Relaxed surfaces of GaRuO4 (P2/c)

Miller indices refer to the conventional cell with roughly a = 4.5 Å, b = 5.5 Å, c = 4.9 Å, beta = 90.5°. A slab's termination, or an adsorbate's site, needn't be the most stable one. Unless it was free, the lattice is the bulk crystal's, which may come from another functional.

A (100) slab (12 Ga, 48 O and 12 Ru atoms), relaxed in r2SCAN:
72
Lattice="7.4331 0 0 0.8173 7.4215 0 0 0 27.6965" pbc="T T F"
O 0.305 0.778 8.141
O 2.203 2.808 8.138
O 6.959 3.787 8.118
O 3.634 7.356 8.192
O 5.238 1.705 8.314
O 6.517 6.421 8.283
O 4.368 4.411 8.362
O 1.7 5.46 8.457
Ga 3.408 1.565 8.742
Ga 4.815 6.123 8.953
Ru 5.832 3.356 9.224
Ru 2.593 4.132 9.33
Ru 6.3 0.363 9.357
Ru 2.001 7.115 9.357
O 3.906 2.795 10.236
O 3.333 5.793 10.333
O 4.514 0.122 10.383
O 6.617 2.052 10.406
O 1.878 1.152 10.498
O 5.923 4.832 10.52
O 1.176 3.864 10.61
O 8.046 6.714 10.674
Ga 3.578 1.453 11.629
Ga 0.703 2.23 11.612
Ga 7.611 5.125 11.64
Ga 4.712 5.877 11.739
O 2.339 2.557 12.678
O 7.113 3.541 12.68
O 6.389 6.258 12.673
O 3.805 7.286 12.655
O 0.283 0.678 12.832
O 5.11 1.639 12.811
O 4.374 4.322 12.79
O 1.804 5.368 12.833
Ru 5.65 3.269 13.84
Ru 2.326 7.004 13.838
Ru 6.026 0.257 13.858
Ru 2.702 3.992 13.856
O 6.548 1.892 14.864
O 3.978 2.939 14.907
O 3.242 5.622 14.885
O 8.069 6.583 14.865
O 1.964 1.003 15.023
O 1.239 3.72 15.017
O 6.014 4.703 15.018
O 5.365 7.397 15.042
Ga 3.64 1.384 15.957
Ga 0.741 2.136 16.056
Ga 7.65 5.031 16.085
Ga 4.775 5.808 16.067
O 0.306 0.547 17.022
O 7.176 3.397 17.087
O 2.429 2.428 17.176
O 6.475 6.109 17.199
O 1.735 5.209 17.291
O 3.838 7.139 17.314
O 5.019 1.468 17.363
O 4.446 4.466 17.46
Ru 6.351 0.146 18.34
Ru 2.053 6.898 18.339
Ru 5.759 3.129 18.366
Ru 2.52 3.905 18.472
Ga 3.538 1.138 18.743
Ga 4.945 5.696 18.955
O 6.653 1.801 19.239
O 3.984 2.849 19.334
O 1.835 0.84 19.413
O 3.115 5.556 19.382
O 5.536 7.326 19.505
O 1.394 3.474 19.578
O 6.15 4.453 19.558
O 8.047 6.483 19.556

A (100) slab (12 Ga, 48 O and 12 Ru atoms, net moment 0.1 μB), relaxed in r2SCAN with the first 32 atoms held:
72
Lattice="7.4331 0 0 0.8173 7.4215 0 0 0 27.5703" pbc="T T F"
O 2.354 2.468 11.51
O 7.163 3.461 11.499
O 6.48 6.178 11.51
O 3.856 7.172 11.499
O 0.316 0.561 11.635
O 4.441 4.271 11.635
O 5.155 1.571 11.652
O 1.847 5.282 11.652
Ru 6.065 0.185 12.684
Ru 5.697 3.204 12.667
Ru 2.758 3.896 12.684
Ru 2.389 6.915 12.667
O 6.607 1.818 13.699
O 4.013 2.829 13.716
O 3.299 5.529 13.699
O 8.139 6.54 13.716
O 1.975 0.922 13.841
O 6.1 4.633 13.841
O 1.291 3.639 13.852
O 5.416 7.35 13.852
Ga 3.65 1.293 14.889
Ga 0.73 2.016 14.887
Ga 7.775 5.004 14.889
Ga 4.855 5.726 14.887
O 2.405 2.387 15.935
O 7.214 3.381 15.924
O 6.531 6.098 15.935
O 3.907 7.092 15.924
O 0.367 0.48 16.06
O 5.206 1.491 16.077
O 4.492 4.191 16.06
O 1.898 5.202 16.077
O 7.286 0.125 7.071
O 3.953 3.809 7.084
O 5.343 1.788 7.213
O 2.007 5.488 7.212
Ru 5.354 3.293 8.307
Ru 2.052 7.011 8.295
Ru 6.102 0.486 8.398
Ru 2.777 4.199 8.402
O 3.353 5.738 9.238
O 4.531 0.051 9.324
O 1.885 1.074 9.345
O 6.656 2.022 9.252
O 1.215 3.757 9.327
O 6.008 4.779 9.34
O 3.929 2.859 9.427
O 8.058 6.561 9.417
Ga 3.558 1.323 10.498
Ga 0.73 2.113 10.515
Ga 7.683 5.035 10.501
Ga 4.854 5.827 10.511
Ru 6.163 0.107 17.133
Ru 5.756 3.086 17.121
Ru 2.855 3.816 17.133
Ru 2.45 6.797 17.124
O 4.056 2.742 18.039
O 0.747 6.451 18.034
O 6.604 1.729 18.067
O 3.297 5.439 18.069
O 1.487 3.503 18.394
O 5.61 7.217 18.394
O 2.047 0.648 18.459
O 6.173 4.361 18.455
Ga 1.429 1.976 19.628
Ga 7.76 4.302 19.65
Ga 5.553 5.687 19.619
Ga 3.635 0.592 19.658
O 3.094 2.104 20.401
O 7.226 5.824 20.383
O 7.563 2.742 20.543
O 4.261 6.448 20.545

A (110) slab (12 Ga, 48 O and 12 Ru atoms), relaxed in r2SCAN:
72
Lattice="7.1101 0 0 0.166 9.9408 0 0 0 25.7889" pbc="T T F"
O 0.551 0.518 7.172
O 0.634 5.488 7.172
O 1.746 2.763 8.308
O 1.829 7.733 8.308
Ru 0.877 1.125 8.698
Ru 0.96 6.095 8.698
O 2.804 0.311 8.862
O 6.121 2.005 8.859
O 2.888 5.281 8.862
O 6.204 6.975 8.859
Ga 4.352 1.279 9.238
Ga 4.435 6.249 9.238
O 4.051 2.992 9.785
O 0.409 4.535 9.798
O 4.134 7.962 9.785
O 0.492 9.505 9.798
Ru 2.212 3.657 9.907
Ru 2.295 8.628 9.907
Ga 5.907 3.533 10.054
Ga 5.99 8.503 10.054
O 1.465 2.022 10.614
O 1.548 6.992 10.614
O 5.014 0.258 10.663
O 5.097 5.229 10.663
O 6.149 2.703 11.723
O 2.546 4.432 11.653
O 6.232 7.673 11.723
O 2.629 9.402 11.653
Ga 1.74 1.103 12.345
Ga 1.823 6.073 12.345
Ru 5.245 1.088 12.386
Ru 5.328 6.058 12.386
O 7.072 0.237 12.483
O 3.566 1.929 12.458
O 7.155 5.207 12.483
O 3.649 6.899 12.458
O 1.241 2.756 13.331
O 4.846 4.448 13.306
O 1.324 7.726 13.331
O 4.929 9.418 13.306
Ga 3.067 3.582 13.444
Ru 6.672 3.597 13.403
Ga 3.15 8.552 13.444
Ru 6.755 8.567 13.403
O 2.262 0.253 14.136
O 5.769 1.982 14.066
O 2.345 5.223 14.136
O 5.852 6.952 14.066
O 6.904 4.426 15.126
O 6.987 9.397 15.126
O 3.342 2.663 15.175
O 3.425 7.633 15.175
Ga 6.01 1.152 15.735
Ga 6.093 6.122 15.735
Ru 2.595 1.027 15.882
Ru 2.678 5.998 15.882
O 4.398 0.15 15.991
O 0.756 1.693 16.004
O 4.481 5.12 15.991
O 0.839 6.663 16.004
Ga 0.455 3.406 16.551
Ga 0.538 8.376 16.551
O 5.796 2.68 16.93
O 2.003 4.374 16.927
O 5.879 7.65 16.93
O 2.086 9.344 16.927
Ru 3.93 3.56 17.091
Ru 4.013 8.53 17.091
O 3.061 1.922 17.481
O 3.144 6.892 17.481
O 4.257 4.167 18.617
O 4.34 9.137 18.617

A (120) slab (20 Ga, 80 O and 20 Ru atoms), relaxed in r2SCAN:
120
Lattice="9.9422 0 0 4.7585 10.4621 0 0 0 28.6344" pbc="T T F"
O 9.019 9.53 7.193
O 13.99 9.53 7.194
O 7.337 7.667 8.376
O 12.308 7.667 8.376
O 6.699 10.323 8.543
O 11.67 10.323 8.543
Ru 8.213 9.28 8.658
Ru 13.184 9.28 8.658
O 4.435 0.625 9.469
O 9.406 0.625 9.469
O 4.618 5.791 9.536
O 9.589 5.791 9.536
Ga 5.971 7.071 9.489
Ga 10.943 7.071 9.489
O 4.908 8.595 9.609
O 9.879 8.595 9.609
Ru 5.834 10.218 10.257
Ru 10.805 10.218 10.257
Ga 3.57 1.974 10.359
Ga 8.541 1.974 10.359
O 2.899 3.771 10.595
O 7.87 3.771 10.595
O 1.823 1.521 10.667
O 6.794 1.521 10.667
O 7.494 9.276 10.651
O 12.465 9.276 10.651
O 7.055 6.498 10.896
O 12.026 6.498 10.896
Ru 3.759 5.485 11.161
Ru 8.73 5.485 11.161
Ga 6.284 3.079 11.649
Ga 11.256 3.079 11.649
O 4.598 2.11 11.897
O 9.569 2.11 11.897
O 5.381 4.688 11.928
O 10.352 4.688 11.929
O 4.558 7.157 11.915
O 9.529 7.157 11.915
O 5.148 9.863 12.011
O 10.119 9.863 12.011
Ga 8.518 8.85 12.333
Ga 13.489 8.85 12.333
Ru 6.194 6.371 12.715
Ru 11.165 6.371 12.715
O 2.873 5.385 13.009
O 7.844 5.385 13.009
O 2.943 0.07 13.107
O 7.915 0.07 13.107
O 6.933 8.071 13.135
O 11.904 8.071 13.135
O 2.17 2.749 13.263
O 7.141 2.749 13.263
Ru 3.783 1.7 13.608
Ru 8.755 1.7 13.608
Ga 6.069 9.715 13.838
Ga 11.04 9.715 13.838
O 4.415 8.746 14.244
O 9.386 8.746 14.244
O 0.439 0.948 14.324
O 5.411 0.948 14.324
O 4.62 3.385 14.31
O 9.591 3.385 14.31
O 5.403 6.05 14.39
O 10.374 6.049 14.39
Ga 3.749 5.08 14.797
Ga 8.72 5.08 14.797
Ru 1.276 2.633 15.026
Ru 6.247 2.633 15.026
O 2.889 1.584 15.372
O 7.86 1.584 15.372
O 2.116 4.263 15.528
O 7.087 4.263 15.528
O 7.855 6.724 15.499
O 12.827 6.724 15.499
O 6.945 9.41 15.626
O 11.916 9.41 15.626
Ru 8.595 8.424 15.919
Ru 13.566 8.424 15.919
Ga 6.271 5.945 16.302
Ga 11.242 5.945 16.302
O 4.669 4.932 16.623
O 9.64 4.932 16.623
O 5.432 2.223 16.737
O 10.403 2.223 16.737
O 5.259 7.638 16.719
O 10.231 7.638 16.719
O 9.408 10.107 16.706
O 14.379 10.107 16.706
Ga 3.746 1.254 16.986
Ga 8.717 1.254 16.986
Ru 6.059 9.31 17.473
Ru 11.03 9.31 17.473
O 7.734 8.297 17.739
O 12.705 8.297 17.739
O 2.16 0.562 18.039
O 7.131 0.562 18.039
O 3.236 2.812 17.968
O 8.207 2.811 17.968
O 7.295 5.519 17.983
O 12.266 5.519 17.983
Ga 1.489 2.359 18.276
Ga 6.46 2.359 18.276
Ru 3.984 4.577 18.377
Ru 8.955 4.577 18.377
O 4.91 6.2 19.026
O 9.881 6.2 19.026
Ga 3.846 7.724 19.146
Ga 8.817 7.724 19.146
O 5.199 9.004 19.099
O 10.17 9.004 19.099
O 5.595 3.708 19.165
O 10.566 3.708 19.165
Ru 6.576 5.515 19.976
Ru 11.547 5.515 19.976
O 3.119 4.472 20.092
O 8.09 4.472 20.092
O 7.452 7.128 20.258
O 12.423 7.128 20.258
O 5.769 5.265 21.441
O 10.741 5.265 21.441

A (11-1) slab (8 Ga, 32 O and 8 Ru atoms), relaxed in r2SCAN:
48
Lattice="6.5855 0 0 2.8985 6.4925 0 0 0 25.3778" pbc="T T F"
O 7.166 2.591 7.257
O 3.203 2.906 7.552
O 5.287 4.647 7.664
O 8.088 5.118 8.145
O 0.574 0.17 8.245
Ru 2.029 1.646 8.155
Ga 3.442 4.712 8.206
Ru 6.661 3.843 8.538
Ga 5.363 0.481 8.808
O 3.407 0.565 8.953
O 5.396 2.395 9.26
O 1.429 2.627 9.607
O 3.548 4.346 10.084
O 6.179 4.58 10.357
O 8.255 6.402 10.629
Ga 6.32 6.416 10.944
Ru 4.91 3.168 10.965
O 1.513 0.286 11.137
O 3.525 1.891 11.323
Ga 1.622 2.236 11.563
Ru 3.069 5.506 11.566
O 6.277 2.259 11.91
O 8.304 4.114 12.126
O 4.376 4.326 12.464
O 6.462 6.081 12.913
O 9.119 6.293 13.252
O 1.662 1.656 13.468
Ga 6.318 1.678 13.815
Ru 7.77 4.901 13.812
O 4.415 2.023 14.055
O 6.426 3.629 14.241
Ru 3.03 0.746 14.413
Ga 4.518 3.991 14.433
O 2.583 4.005 14.749
O 4.659 5.828 15.021
O 7.291 6.061 15.293
O 6.511 1.288 15.771
O 2.543 1.52 16.118
O 4.533 3.35 16.424
Ga 2.577 3.433 16.57
Ru 1.279 0.071 16.84
O 7.366 3.744 17.133
Ru 5.911 2.269 17.223
O 2.75 5.289 17.233
Ga 7.396 5.695 17.172
O 5.551 5.76 17.714
O 4.737 1.009 17.825
O 0.774 1.323 18.121
